Relaxed point defects in Pr4TeO5 (P-3m1)

Each is one defect in a periodic cell, named by the atoms that it adds and removes. Nearby atoms may have rearranged, and its site needn't be the most stable one. Unless it was free, the lattice is the bulk crystal's, which may come from another functional.

Pr in place of one O atom (O34Pr29Te7, charge +2, atomic moments summing to 0.5 μB), loosely relaxed in r2SCAN:
70
Lattice="-8.0151 -6.9413 0 -10.0188 3.4706 0 0 0 -13.5008" pbc="T T T"
Pr -14.014 -1.157 -12.153
Pr -10.063 -1.124 -12.165
Pr -12.053 -4.62 -12.116
Pr -8.011 -4.622 -12.085
Pr -2.007 -1.151 -12.148
Pr -5.983 -1.137 -12.137
Pr -8.002 2.261 -12.135
O -4.01 -2.328 -11.558
O -10.025 -5.772 -11.487
O -16.019 -2.341 -11.51
O -12.019 -2.316 -11.537
O -8.024 -2.278 -11.524
O -6.006 1.143 -11.496
O -10.031 1.186 -11.541
O -13.971 -1.162 -9.762
O -2.059 -1.192 -9.756
O -10.079 -1.058 -9.771
O -12.099 -4.612 -9.718
O -5.956 -1.133 -9.741
O -7.994 2.217 -9.737
Pr -10.247 -5.899 -9.179
Pr -15.766 -2.521 -9.205
Pr -12.006 -2.305 -9.153
Pr -4.006 -2.345 -9.173
Pr -8.06 -1.965 -9.237
Pr -10.063 1.207 -9.151
Pr -6.002 1.134 -9.063
Pr -7.996 -4.582 -7.737
Te -12.031 0.001 -6.768
Te -14.019 -3.474 -6.726
Te -10.278 -3.328 -6.673
Te -5.71 -3.344 -6.67
Te -8.042 0.013 -6.726
Te -4.002 -0.018 -6.739
Te -10.012 3.225 -6.656
Pr -12.037 -4.659 -4.378
Pr -13.981 -1.198 -4.364
Pr -2.046 -1.181 -4.384
Pr -10.008 -1.114 -4.371
Pr -6.021 -1.134 -4.369
Pr -7.988 2.31 -4.371
Pr -8.013 -4.629 -4.296
O -10.006 -5.793 -3.813
O -16.031 -2.304 -3.8
O -11.991 -2.33 -3.797
O -8.017 -2.322 -3.803
O -4.027 -2.341 -3.798
O -6.012 1.15 -3.789
O -10.025 1.181 -3.802
O -12.021 -4.641 -2.014
O -8.016 -4.626 -2.017
O -14.01 -1.178 -1.983
O -6.012 -1.163 -1.992
O -2.03 -1.165 -2.005
O -10.009 -1.138 -1.995
O -8.014 2.32 -2.001
Pr -10.02 -5.788 -1.408
Pr -16.033 -2.315 -1.4
Pr -11.999 -2.339 -1.425
Pr -8.017 -2.314 -1.397
Pr -4.014 -2.329 -1.426
Pr -10.024 1.178 -1.431
Pr -6.009 1.16 -1.408
O -8.049 -6.895 -0.028
O -14.01 -3.507 -0.01
O -9.994 -3.479 -0.028
O -6.053 -3.513 -0.011
O -12.008 -0.005 -0.002
O -8.007 0.031 -0.009
O -4.01 0.012 -0.002

Pr in place of one O atom (O34Pr29Te7, charge +4, atomic moments summing to 0.6 μB), loosely relaxed in r2SCAN:
70
Lattice="-8.0151 -6.9413 0 -10.0188 3.4706 0 0 0 -13.5008" pbc="T T T"
O -13.882 -3.627 -13.413
O -4.207 -0.036 -13.401
O -7.959 0.196 -13.4
O -12.021 0.011 -13.235
Pr -8.014 -4.626 -12.197
Pr -2.128 -1.284 -11.976
Pr -13.85 -1.194 -11.982
Pr -10.071 -0.977 -11.978
Pr -12.119 -4.676 -11.9
Pr -6.003 -1.046 -11.899
Pr -7.926 2.252 -11.898
O -10.047 -5.821 -11.68
O -15.978 -2.323 -11.701
O -8.035 -2.264 -11.691
O -11.908 -2.378 -11.464
O -4.122 -2.378 -11.457
O -10.02 1.292 -11.449
O -6.012 1.159 -11.236
O -8.011 -4.627 -9.748
O -13.996 -1.186 -9.676
O -2.046 -1.169 -9.668
O -10.012 -1.116 -9.673
O -12.01 -4.646 -9.585
O -6.037 -1.157 -9.585
O -8.004 2.334 -9.583
Pr -9.994 -5.787 -9.08
Pr -16.041 -2.292 -9.079
Pr -8.032 -2.337 -9.081
Pr -12.023 -2.308 -9.007
Pr -4.006 -2.319 -9.006
Pr -10.024 1.156 -9
Pr -6.012 1.157 -8.832
Te -10.149 -3.386 -6.838
Te -5.874 -3.403 -6.835
Te -10.019 3.32 -6.835
Te -14.052 -3.427 -6.661
Te -12.028 -0.003 -6.672
Te -8.042 -0.038 -6.666
Te -3.968 -0.001 -6.669
Pr -8.016 -4.627 -5.213
Pr -11.976 -4.648 -4.409
Pr -14.038 -1.184 -4.36
Pr -9.992 -1.153 -4.362
Pr -6.054 -1.186 -4.405
Pr -2.023 -1.135 -4.366
Pr -8.025 2.363 -4.404
O -4.063 -2.368 -3.778
O -11.951 -2.335 -3.777
O -10.038 1.227 -3.774
O -6.008 1.155 -3.835
O -9.764 -5.691 -3.606
O -8.062 -2.583 -3.604
O -16.233 -2.144 -3.599
Pr -8.005 -4.629 -2.292
O -12.059 -4.664 -2.026
O -6.024 -1.109 -2.017
O -7.974 2.297 -2.017
O -13.858 -1.251 -1.918
O -2.17 -1.254 -1.932
O -10.023 -0.97 -1.921
Pr -6.011 1.159 -1.462
Pr -11.838 -2.389 -1.447
Pr -4.159 -2.441 -1.448
Pr -10.058 1.347 -1.445
Pr -10.457 -6.05 -1.107
Pr -15.58 -2.566 -1.094
Pr -8.023 -1.8 -1.096
O -8.035 -6.475 -0.554
O -9.601 -3.698 -0.561
O -6.404 -3.715 -0.548

Pr in place of one O atom (O34Pr29Te7, charge -2, atomic moments summing to 0.5 μB), loosely relaxed in r2SCAN:
70
Lattice="-8.0151 -6.9413 0 -10.0188 3.4706 0 0 0 -13.5008" pbc="T T T"
O -12 -0.011 -13.494
Pr -12.055 -4.61 -12.114
Pr -13.992 -1.162 -12.123
Pr -5.939 -1.151 -12.09
Pr -2.005 -1.221 -12.118
Pr -10.061 -1.122 -12.095
Pr -8.019 2.269 -12.102
Pr -8.03 -4.602 -11.879
O -8.014 -2.227 -11.669
O -10.085 -5.847 -11.636
O -15.987 -2.331 -11.635
O -6.009 1.155 -11.557
O -3.989 -2.368 -11.533
O -12.014 -2.34 -11.543
O -10.026 1.188 -11.522
O -13.881 -1.233 -9.754
O -12.149 -4.66 -9.745
O -2.079 -1.273 -9.749
O -5.793 -1.096 -9.73
O -10.182 -1.033 -9.739
O -7.948 2.331 -9.741
Pr -8.013 -1.882 -9.251
Pr -10.248 -5.95 -9.224
Pr -15.834 -2.394 -9.195
Pr -11.928 -2.39 -9.106
Pr -4.028 -2.441 -9.098
Pr -6.076 1.112 -9.079
Pr -9.979 1.236 -9.117
Pr -8.064 -4.535 -8.154
Te -14.024 -3.47 -6.712
Te -12.013 0.006 -6.722
Te -8.036 0.029 -6.667
Te -4.019 -0.013 -6.703
Te -10.189 -3.37 -6.582
Te -5.859 -3.386 -6.616
Te -10.026 3.345 -6.63
Pr -12.025 -4.66 -4.37
Pr -14.002 -1.179 -4.374
Pr -2.032 -1.162 -4.385
Pr -10.011 -1.126 -4.364
Pr -6.039 -1.141 -4.383
Pr -7.997 2.339 -4.39
Pr -8.018 -4.622 -4.345
O -10.002 -5.795 -3.764
O -16.032 -2.283 -3.766
O -12.009 -2.339 -3.779
O -8.03 -2.326 -3.763
O -4.032 -2.328 -3.794
O -10.021 1.185 -3.791
O -6.015 1.157 -3.782
O -12.008 -4.668 -1.995
O -8.018 -4.627 -1.993
O -14.012 -1.177 -1.992
O -10.011 -1.151 -1.995
O -6.049 -1.159 -2.015
O -2.027 -1.163 -2.002
O -7.996 2.35 -2.026
Pr -12 -2.348 -1.409
Pr -4.046 -2.316 -1.422
Pr -9.995 1.188 -1.421
Pr -6.025 1.151 -1.401
Pr -9.986 -5.795 -1.349
Pr -16.046 -2.293 -1.349
Pr -8.027 -2.335 -1.337
O -10.081 -3.444 -0.058
O -5.938 -3.429 -0.069
O -8.037 0.097 -0.071
O -10.02 3.379 -0.086
O -13.972 -3.502 -0.048
O -4.075 -0.078 -0.047

Pr in place of one Te atom (O35Pr29Te6, charge +1, atomic moments summing to 1.1 μB), loosely relaxed in r2SCAN:
70
Lattice="-8.0151 -6.9413 0 -10.0188 3.4706 0 0 0 -13.5008" pbc="T T T"
O -13.885 -3.447 -13.471
O -12.046 -0.061 -13.458
O -10.095 -3.429 -13.416
Pr -8.093 -4.597 -12.177
Pr -7.978 2.273 -12.192
Pr -12.066 -4.556 -12.069
Pr -10.039 -1.232 -12.083
Pr -6.019 -1.171 -12.059
Pr -2.027 -1.171 -12.139
Pr -13.933 -1.121 -12.1
O -16.032 -2.296 -11.724
O -10.07 -5.788 -11.567
O -10 1.132 -11.619
O -8.015 -2.311 -11.483
O -4.024 -2.309 -11.469
O -6.002 1.14 -11.499
O -12.022 -2.299 -11.382
O -8.034 -4.596 -9.822
O -2.019 -1.184 -9.767
O -7.979 2.309 -9.836
O -12.056 -4.603 -9.668
O -10.02 -1.189 -9.687
O -14.001 -1.14 -9.708
O -6.027 -1.158 -9.644
Pr -16.042 -2.306 -9.356
Pr -10.015 1.163 -9.269
Pr -10.02 -5.801 -9.23
Pr -8.032 -2.32 -9.094
Pr -4.015 -2.323 -9.079
Pr -6.015 1.163 -9.097
Pr -12.027 -2.308 -9.017
Te -6.143 -3.658 -6.774
Te -14.262 -3.449 -6.753
Te -3.854 -0.021 -6.762
Te -11.925 0.14 -6.751
Te -9.937 -3.643 -6.741
Pr -17.684 -3.405 -6.74
Te -8.112 0.214 -6.741
Pr -6.022 -1.151 -4.488
Pr -12.031 -4.638 -4.427
Pr -10.021 -1.158 -4.404
Pr -14.037 -1.15 -4.417
Pr -1.986 -1.16 -4.287
Pr -8.03 -4.624 -4.212
Pr -8.017 2.319 -4.164
O -12.035 -2.318 -3.86
O -8.019 -2.272 -3.808
O -4.048 -2.33 -3.84
O -5.99 1.144 -3.802
O -10.049 -5.79 -3.731
O -16.018 -2.283 -3.678
O -10.009 1.117 -3.69
O -6.012 -1.143 -2.123
O -12.02 -4.624 -2.044
O -14.019 -1.158 -2.014
O -10.035 -1.175 -2.005
O -2.031 -1.199 -1.951
O -8.036 -4.602 -1.858
O -8 2.329 -1.802
Pr -10.062 -5.824 -1.361
Pr -12.034 -2.335 -1.446
Pr -4.085 -2.319 -1.441
Pr -7.981 -2.224 -1.415
Pr -5.936 1.105 -1.406
Pr -16.006 -2.252 -1.313
Pr -10.054 1.121 -1.334
O -5.986 -3.345 -0.07
O -4.062 -0.029 -0.072
O -7.945 -0.079 -0.029
O -0.134 -0.02 -0.004

Pr in place of one Te atom (O35Pr29Te6, charge +3, atomic moments summing to 1 μB), relaxed in r2SCAN:
70
Lattice="-8.0151 -6.9413 0 -10.0188 3.4706 0 0 0 -13.5008" pbc="T T T"
O -8.062 -6.839 -13.495
O -10.058 -3.437 -13.451
O -13.91 -3.439 -13.425
Pr -7.965 2.328 -12.189
Pr -12.082 -4.568 -12.057
Pr -8.064 -4.632 -12.114
Pr -10.017 -1.285 -12.112
Pr -13.917 -1.144 -12.095
Pr -2.071 -1.125 -12.144
Pr -6.033 -1.176 -12.032
O -10.02 1.124 -11.7
O -15.997 -2.284 -11.615
O -10.076 -5.777 -11.522
O -4.009 -2.306 -11.462
O -6.04 1.152 -11.463
O -8.006 -2.354 -11.43
O -12.005 -2.315 -11.361
O -1.984 -1.165 -9.752
O -8.054 2.341 -9.762
O -8.022 -4.676 -9.711
O -10.01 -1.196 -9.702
O -13.991 -1.138 -9.679
O -12.06 -4.614 -9.646
O -6.024 -1.16 -9.616
Pr -10.021 1.089 -9.389
Pr -15.976 -2.268 -9.321
Pr -10.061 -5.784 -9.188
Pr -8.023 -2.343 -9.068
Pr -4.004 -2.306 -9.077
Pr -6.027 1.156 -9.088
Pr -12.016 -2.31 -9.015
Te -6.139 -3.667 -6.76
Te -11.86 0.228 -6.767
Te -9.984 -3.594 -6.739
Te -14.262 -3.493 -6.742
Te -3.863 -0.015 -6.742
Te -8.102 0.167 -6.747
Pr -9.577 3.101 -6.674
Pr -6.006 -1.179 -4.468
Pr -12.016 -4.637 -4.415
Pr -14.052 -1.172 -4.436
Pr -10.034 -1.136 -4.422
Pr -8.061 -4.578 -4.276
Pr -2.069 -1.162 -4.213
Pr -7.905 2.248 -4.063
O -12.04 -2.307 -3.89
O -10.028 -5.794 -3.757
O -16.093 -2.358 -3.79
O -4.032 -2.355 -3.82
O -8.032 -2.271 -3.837
O -5.943 1.1 -3.767
O -10.003 1.224 -3.77
O -14.069 -1.2 -2.076
O -5.995 -1.182 -2.112
O -12.01 -4.624 -2.035
O -8.043 -4.578 -1.965
O -10.042 -1.13 -2.045
O -2.037 -1.186 -1.886
O -7.979 2.288 -1.763
Pr -12.05 -2.316 -1.465
Pr -10.03 -5.759 -1.365
Pr -4.091 -2.386 -1.407
Pr -16.069 -2.246 -1.353
Pr -7.991 -2.232 -1.424
Pr -5.895 1.051 -1.357
Pr -10.056 1.111 -1.321
O -6.002 -3.422 -0.071
O -12.084 -0.122 -0.016
O -7.935 -0.135 -0.019
O -4.077 -0.016 -0.002

Pr in place of one Te atom (O35Pr29Te6, charge +5), loosely relaxed in r2SCAN:
70
Lattice="-8.0151 -6.9413 0 -10.0188 3.4706 0 0 0 -13.5008" pbc="T T T"
O -4.076 -0.047 -13.455
O -14.127 -3.518 -13.383
O -7.992 -6.915 -13.285
Pr -7.969 -4.694 -12.073
Pr -12.242 -4.626 -12.093
Pr -9.965 -1.457 -12.085
Pr -13.895 -1.101 -12.068
Pr -2.076 -1.039 -12.091
Pr -8.005 2.446 -12.051
Pr -6.039 -1.215 -12.002
O -10.038 1.011 -11.759
O -10.126 -5.688 -11.563
O -15.935 -2.237 -11.458
O -7.951 -2.451 -11.351
O -12.031 -2.395 -11.392
O -3.949 -2.267 -11.384
O -6.155 1.122 -11.382
O -12.177 -4.647 -9.668
O -9.999 -1.376 -9.678
O -8.02 -4.797 -9.607
O -6.021 -1.179 -9.563
O -13.906 -1.088 -9.638
O -1.832 -1.089 -9.622
Pr -10.05 0.881 -9.512
O -8.255 2.389 -9.529
Pr -10.172 -5.702 -9.247
Pr -15.88 -2.182 -9.179
Pr -12.035 -2.379 -9.013
Pr -7.983 -2.434 -8.999
Pr -3.981 -2.272 -9.012
Pr -6.098 1.124 -9.017
Pr -9.922 2.867 -7.081
Te -9.954 -3.749 -6.754
Te -6.063 -3.603 -6.717
Te -14.252 -3.483 -6.73
Te -3.852 -0.019 -6.737
Te -11.825 0.217 -6.705
Te -8.154 0.169 -6.692
O -10 3.111 -5.006
Pr -9.978 -1.449 -4.578
Pr -12.068 -4.666 -4.37
Pr -6.027 -1.22 -4.436
Pr -13.987 -1.137 -4.409
Pr -7.98 -4.812 -4.272
Pr -2.14 -1.065 -4.196
Pr -7.868 2.372 -4.168
O -12.011 -2.367 -3.902
O -8.002 -2.444 -3.868
O -4.046 -2.333 -3.787
O -5.975 1.074 -3.766
O -10.119 -5.755 -3.69
O -15.893 -2.317 -3.711
O -10.01 -0.919 -2.313
O -6.005 -1.213 -2.086
O -13.974 -1.178 -2.03
O -7.997 -4.709 -1.945
O -12.081 -4.617 -1.935
O -1.899 -1.211 -1.91
O -8.113 2.207 -1.91
Pr -8.008 -2.305 -1.482
Pr -11.949 -2.248 -1.506
Pr -4.054 -2.368 -1.391
Pr -6.011 1.026 -1.381
Pr -10.06 -5.72 -1.333
Pr -15.948 -2.283 -1.336
Pr -10.022 1.04 -0.982
O -9.969 -3.336 -0.118
O -5.928 -3.473 -0.017
O -8.019 -0.273 -0.028
O -12.018 -0.182 -0.022

Pr in place of one Te atom (O35Pr29Te6, charge -1), loosely relaxed in r2SCAN:
70
Lattice="-8.0151 -6.9413 0 -10.0188 3.4706 0 0 0 -13.5008" pbc="T T T"
O -13.894 -3.427 -13.472
O -12.054 -0.04 -13.465
O -10.104 -3.405 -13.413
Pr -8.092 -4.568 -12.186
Pr -7.981 2.26 -12.191
Pr -12.042 -4.544 -12.067
Pr -10.047 -1.204 -12.062
Pr -5.999 -1.182 -12.072
Pr -2.018 -1.191 -12.109
Pr -13.984 -1.138 -12.057
O -16.094 -2.324 -11.793
O -10.065 -5.801 -11.59
O -10.015 1.128 -11.577
O -5.963 1.132 -11.558
O -8.013 -2.27 -11.518
O -4.029 -2.316 -11.463
O -12.026 -2.289 -11.402
O -8.108 -4.517 -9.883
O -7.954 2.194 -9.894
O -12.029 -4.608 -9.684
O -10.018 -1.191 -9.683
O -2.041 -1.196 -9.743
O -13.963 -1.127 -9.697
O -6.029 -1.138 -9.666
Pr -16.152 -2.371 -9.288
Pr -9.969 -5.818 -9.211
Pr -10.008 1.219 -9.211
Pr -8.032 -2.303 -9.108
Pr -4.035 -2.35 -9.071
Pr -5.999 1.172 -9.126
Pr -12.039 -2.308 -9.029
Te -6.139 -3.611 -6.769
Te -14.203 -3.456 -6.755
Te -3.891 -0.016 -6.759
Te -9.917 -3.643 -6.722
Pr -17.387 -3.135 -6.75
Te -11.951 0.092 -6.739
Te -8.096 0.206 -6.735
Pr -6.025 -1.156 -4.472
Pr -12.044 -4.64 -4.407
Pr -10.021 -1.176 -4.404
Pr -14.042 -1.147 -4.412
Pr -1.926 -1.126 -4.356
Pr -8.042 -4.669 -4.188
Pr -8.054 2.327 -4.188
O -12.043 -2.323 -3.839
O -8.025 -2.269 -3.79
O -4.066 -2.337 -3.847
O -5.988 1.133 -3.787
O -10.101 -5.777 -3.708
O -16.001 -2.271 -3.652
O -10.017 1.07 -3.7
O -6.021 -1.147 -2.101
O -12.036 -4.624 -2.006
O -14.015 -1.157 -2.006
O -10.044 -1.191 -2.001
O -2.029 -1.206 -2.021
O -8.034 -4.625 -1.798
O -8.002 2.336 -1.806
Pr -4.066 -2.319 -1.456
Pr -10.077 -5.867 -1.354
Pr -12.04 -2.33 -1.425
Pr -8.001 -2.228 -1.412
Pr -10.063 1.13 -1.351
Pr -5.957 1.104 -1.406
Pr -15.994 -2.269 -1.292
O -7.972 -0.063 -0.051
O -4.039 -0.068 -0.105
O -5.965 -3.331 -0.048
O -0.183 -0.125 -0.036

Pr in place of one Te atom (O35Pr29Te6, charge -3), relaxed in r2SCAN:
70
Lattice="-8.0151 -6.9413 0 -10.0188 3.4706 0 0 0 -13.5008" pbc="T T T"
O -10.123 -3.428 -13.463
Pr -8.087 2.313 -12.155
Pr -8.103 -4.703 -12.137
Pr -12.092 -4.526 -12.059
Pr -10.007 -1.264 -12.058
Pr -5.998 -1.177 -12.075
Pr -13.946 -1.099 -12.058
Pr -1.955 -1.142 -12.057
O -15.98 -2.246 -11.954
O -10.033 1.014 -11.673
O -10.185 -5.767 -11.642
O -5.972 1.126 -11.575
O -7.986 -2.297 -11.527
O -4.028 -2.302 -11.462
O -12.021 -2.275 -11.398
O -7.873 2.118 -9.867
O -8.127 -4.428 -9.843
O -12.05 -4.577 -9.675
O -2.137 -1.257 -9.686
O -13.997 -1.156 -9.699
O -10.024 -1.199 -9.679
O -6.022 -1.158 -9.66
Pr -16.288 -2.465 -9.355
Pr -10.018 1.302 -9.259
Pr -9.906 -5.87 -9.24
Pr -4.063 -2.387 -9.068
Pr -8.049 -2.275 -9.102
Pr -5.965 1.15 -9.126
Pr -12.043 -2.303 -9.034
Pr -17.377 -3.155 -6.754
Te -9.935 -3.655 -6.719
Te -6.133 -3.611 -6.743
Te -14.194 -3.448 -6.747
Te -3.884 -0.012 -6.738
Te -11.947 0.097 -6.727
Te -8.107 0.218 -6.728
Pr -6.026 -1.151 -4.452
Pr -12.055 -4.643 -4.4
Pr -10.009 -1.182 -4.387
Pr -14.036 -1.13 -4.401
Pr -1.896 -1.103 -4.336
Pr -8.013 -4.683 -4.191
Pr -8.068 2.347 -4.166
O -12.037 -2.322 -3.841
O -8.024 -2.273 -3.776
O -4.062 -2.323 -3.837
O -5.998 1.143 -3.773
O -10.098 -5.757 -3.701
O -10.007 1.054 -3.673
O -15.976 -2.269 -3.637
O -6.022 -1.134 -2.109
O -12.048 -4.625 -2.025
O -10.031 -1.198 -2
O -2.006 -1.184 -2.013
O -14.003 -1.143 -2.017
O -8.019 -4.633 -1.803
O -8.016 2.347 -1.769
Pr -12.036 -2.329 -1.423
Pr -7.98 -2.254 -1.383
Pr -4.048 -2.296 -1.439
Pr -5.977 1.117 -1.374
Pr -10.084 -5.836 -1.333
Pr -10.071 1.107 -1.312
Pr -15.966 -2.246 -1.243
O -5.935 -3.279 -0.103
O -7.967 -0.099 -0.064
O -4.056 -0.063 -0.133
O -13.851 -3.416 -0.025
O -0.175 -0.082 -0.025
O -12.064 -0.042 -0.029

Pr in place of one Te atom (O35Pr29Te6, charge +2, atomic moments summing to 1.6 μB), relaxed in r2SCAN:
70
Lattice="-8.0151 -6.9413 0 -10.0188 3.4706 0 0 0 -13.5008" pbc="T T T"
O -13.88 -3.45 -13.479
O -12.059 -0.063 -13.475
O -10.09 -3.426 -13.418
Pr -8.096 -4.605 -12.166
Pr -7.993 2.269 -12.181
Pr -12.071 -4.554 -12.07
Pr -10.033 -1.24 -12.087
Pr -2.03 -1.161 -12.127
Pr -13.926 -1.116 -12.115
Pr -6.022 -1.172 -12.047
O -16.022 -2.295 -11.712
O -10.01 1.125 -11.607
O -10.075 -5.783 -11.548
O -8.014 -2.329 -11.464
O -4.016 -2.302 -11.458
O -6.021 1.15 -11.481
O -12.021 -2.299 -11.378
O -8.03 -4.633 -9.788
O -8.022 2.333 -9.794
O -12.057 -4.608 -9.662
O -10.017 -1.189 -9.682
O -2.003 -1.168 -9.742
O -14.003 -1.138 -9.714
O -6.03 -1.158 -9.632
Pr -15.999 -2.277 -9.375
Pr -10.026 1.128 -9.262
Pr -10.05 -5.789 -9.217
Pr -8.027 -2.327 -9.087
Pr -4.011 -2.313 -9.077
Pr -6.027 1.161 -9.092
Pr -12.024 -2.31 -9.022
Te -6.144 -3.646 -6.772
Te -14.229 -3.464 -6.757
Te -3.875 -0.023 -6.761
Te -9.929 -3.635 -6.74
Pr -17.544 -3.349 -6.735
Te -11.94 0.136 -6.75
Te -8.113 0.218 -6.736
Pr -6.017 -1.151 -4.483
Pr -12.018 -4.638 -4.429
Pr -14.049 -1.164 -4.425
Pr -10.033 -1.147 -4.411
Pr -2.021 -1.176 -4.299
Pr -8.048 -4.569 -4.21
Pr -7.976 2.271 -4.146
O -12.04 -2.318 -3.872
O -10.019 -5.801 -3.76
O -8.023 -2.261 -3.811
O -4.042 -2.335 -3.847
O -5.979 1.141 -3.794
O -16.075 -2.329 -3.741
O -10.013 1.151 -3.718
O -12.005 -4.629 -2.056
O -6.01 -1.144 -2.126
O -14.049 -1.175 -2.042
O -10.041 -1.161 -2.02
O -2.042 -1.198 -1.969
O -8.036 -4.589 -1.873
O -7.995 2.313 -1.807
Pr -12.039 -2.335 -1.457
Pr -10.055 -5.826 -1.372
Pr -4.09 -2.33 -1.439
Pr -7.984 -2.213 -1.407
Pr -5.919 1.102 -1.388
Pr -16.023 -2.263 -1.332
Pr -10.07 1.125 -1.344
O -5.982 -3.349 -0.069
O -4.064 -0.024 -0.064
O -7.947 -0.09 -0.011
O -0.131 -0.014 -0.007

Pr in place of one Te atom (O35Pr29Te6, charge +4, atomic moments summing to 0.4 μB), relaxed in r2SCAN:
70
Lattice="-8.0151 -6.9413 0 -10.0188 3.4706 0 0 0 -13.5008" pbc="T T T"
O -14.097 -3.513 -13.382
O -4.108 -0.026 -13.436
O -7.987 -6.891 -13.276
Pr -7.983 -4.696 -12.071
Pr -12.234 -4.639 -12.089
Pr -9.97 -1.449 -12.119
Pr -13.9 -1.1 -12.074
Pr -2.044 -1.057 -12.119
Pr -8.017 2.438 -12.088
Pr -6.026 -1.201 -12.007
O -10.031 1.011 -11.761
O -10.125 -5.714 -11.55
O -15.936 -2.243 -11.471
O -12.03 -2.391 -11.405
O -7.949 -2.439 -11.37
O -3.935 -2.263 -11.396
O -6.161 1.131 -11.379
O -12.171 -4.643 -9.672
O -9.998 -1.381 -9.713
O -13.913 -1.089 -9.652
O -8.02 -4.789 -9.613
O -6.01 -1.175 -9.575
O -1.816 -1.087 -9.629
O -8.248 2.392 -9.562
Pr -10.037 0.874 -9.514
Pr -10.171 -5.696 -9.239
Pr -15.882 -2.189 -9.188
Pr -12.033 -2.373 -9.024
Pr -7.982 -2.424 -9.013
Pr -3.969 -2.269 -9.024
Pr -6.099 1.128 -9.02
Pr -9.97 2.866 -7.123
Te -9.972 -3.675 -6.75
Te -6.058 -3.579 -6.732
Te -14.263 -3.491 -6.731
Te -3.81 -0.026 -6.736
Te -11.822 0.185 -6.729
Te -8.165 0.157 -6.726
O -10.011 3.252 -5.088
Pr -9.983 -1.365 -4.474
Pr -12.066 -4.667 -4.371
Pr -14.002 -1.152 -4.4
Pr -6.002 -1.207 -4.436
Pr -7.997 -4.781 -4.289
Pr -2.055 -1.104 -4.16
Pr -7.955 2.342 -4.165
O -12.022 -2.36 -3.871
O -7.984 -2.398 -3.85
O -4.015 -2.339 -3.783
O -6.002 1.087 -3.776
O -10.109 -5.761 -3.677
O -15.925 -2.313 -3.703
O -5.989 -1.215 -2.088
O -10.01 -1.11 -2.143
O -13.991 -1.183 -2.022
O -8 -4.701 -1.946
O -12.082 -4.637 -1.945
O -8.088 2.237 -1.862
O -1.934 -1.189 -1.835
Pr -11.991 -2.297 -1.471
Pr -7.984 -2.326 -1.459
Pr -4.051 -2.372 -1.388
Pr -6.016 1.027 -1.389
Pr -10.06 -5.716 -1.329
Pr -15.965 -2.287 -1.34
Pr -10.019 0.994 -1.107
O -9.972 -3.405 -0.058
O -5.922 -3.465 -0.01
O -7.988 -0.258 -0.04
O -12.031 -0.187 -0.023

Pr in place of one Te atom (O35Pr29Te6, charge -2, atomic moments summing to 0.4 μB), relaxed in r2SCAN:
70
Lattice="-8.0151 -6.9413 0 -10.0188 3.4706 0 0 0 -13.5008" pbc="T T T"
O -12.055 -0.034 -13.496
O -10.108 -3.424 -13.435
Pr -8.109 -4.637 -12.157
Pr -8.034 2.277 -12.171
Pr -12.064 -4.538 -12.059
Pr -10.027 -1.229 -12.058
Pr -6.002 -1.181 -12.075
Pr -1.992 -1.168 -12.077
Pr -13.965 -1.121 -12.054
O -16.029 -2.281 -11.892
O -10.131 -5.785 -11.604
O -10.022 1.07 -11.619
O -5.966 1.129 -11.568
O -8.003 -2.284 -11.524
O -4.032 -2.313 -11.462
O -12.022 -2.283 -11.397
O -8.126 -4.459 -9.863
O -7.898 2.149 -9.881
O -12.043 -4.589 -9.675
O -13.993 -1.152 -9.697
O -10.023 -1.192 -9.679
O -6.027 -1.153 -9.665
O -2.103 -1.236 -9.709
Pr -16.242 -2.433 -9.322
Pr -9.931 -5.85 -9.214
Pr -10.013 1.276 -9.227
Pr -4.055 -2.375 -9.064
Pr -8.045 -2.283 -9.1
Pr -5.975 1.155 -9.119
Pr -12.04 -2.306 -9.026
Te -6.127 -3.614 -6.758
Te -14.199 -3.445 -6.753
Te -3.887 -0.019 -6.754
Te -9.933 -3.652 -6.729
Pr -17.398 -3.145 -6.744
Te -11.944 0.081 -6.745
Te -8.104 0.221 -6.738
Pr -6.025 -1.151 -4.467
Pr -12.049 -4.636 -4.411
Pr -10.013 -1.184 -4.401
Pr -14.035 -1.134 -4.408
Pr -1.905 -1.112 -4.356
Pr -8.024 -4.678 -4.19
Pr -8.06 2.342 -4.173
O -12.04 -2.32 -3.841
O -8.021 -2.27 -3.782
O -4.068 -2.329 -3.84
O -5.99 1.141 -3.781
O -10.103 -5.763 -3.714
O -10.007 1.054 -3.693
O -15.978 -2.263 -3.644
O -6.02 -1.135 -2.107
O -12.039 -4.624 -2.02
O -10.035 -1.194 -1.999
O -2.016 -1.195 -2.026
O -14.005 -1.149 -2.006
O -8.025 -4.629 -1.799
O -8.01 2.343 -1.779
Pr -4.055 -2.304 -1.451
Pr -10.077 -5.854 -1.354
Pr -12.035 -2.331 -1.427
Pr -7.985 -2.242 -1.399
Pr -5.962 1.115 -1.394
Pr -15.977 -2.253 -1.265
Pr -10.072 1.12 -1.34
O -5.955 -3.298 -0.084
O -7.967 -0.074 -0.05
O -4.042 -0.069 -0.117
O -13.864 -3.426 0.001
O -0.191 -0.099 -0.017
